Relaxed crystal structures

FeZr(BO3)2 (R-3), relaxed in PBE:
{"group": "R-3", "cell": {"a": 4.813, "c": 15.456}, "sites": [["Fe", "3a", 0, 0, 0], ["Zr", "3b", 0, 0, 0.5], ["B", "6c", 0, 0, 0.2503], ["O", "18f", 0.2846, -0.0068, 0.2489]]}

HfO2 (I41/amd), no spin, relaxed in PBE:
{"group": "I4_1/amd", "origin": 1, "cell": {"a": 4.019, "c": 10.645}, "sites": [["Hf", "4a", 0, 0, 0], ["O", "8e", 0, 0, 0.2017]]}

FeHf(BO3)2 (P-1), relaxed in PBE:
{"group": "P-1", "cell": {"a": 4.781, "b": 4.81, "c": 5.812, "alpha": 65.66, "beta": 113.34, "gamma": 119.49}, "sites": [["Fe", "1a", 0, 0, 0], ["Hf", "1h", 0.5, 0.5, 0.5], ["B", "2i", 0.7543, 0.2503, 0.2511], ["O", "2i", 0.4722, 0.258, 0.257], ["O", "2i", 0.7486, 0.9576, 0.2521], ["O", "2i", 0.0475, 0.53, 0.2558]]}

FeZr2O5 (Cmcm), relaxed in PBE:
{"group": "Cmcm", "cell": {"a": 4.024, "b": 10.429, "c": 10.584}, "sites": [["Fe", "4c", 0, 0.1836, 0.25], ["Zr", "8f", 0, 0.1383, 0.5685], ["O", "4c", 0, 0.7771, 0.25], ["O", "8f", 0, 0.0478, 0.1141], ["O", "8f", 0, 0.3079, 0.0637]]}
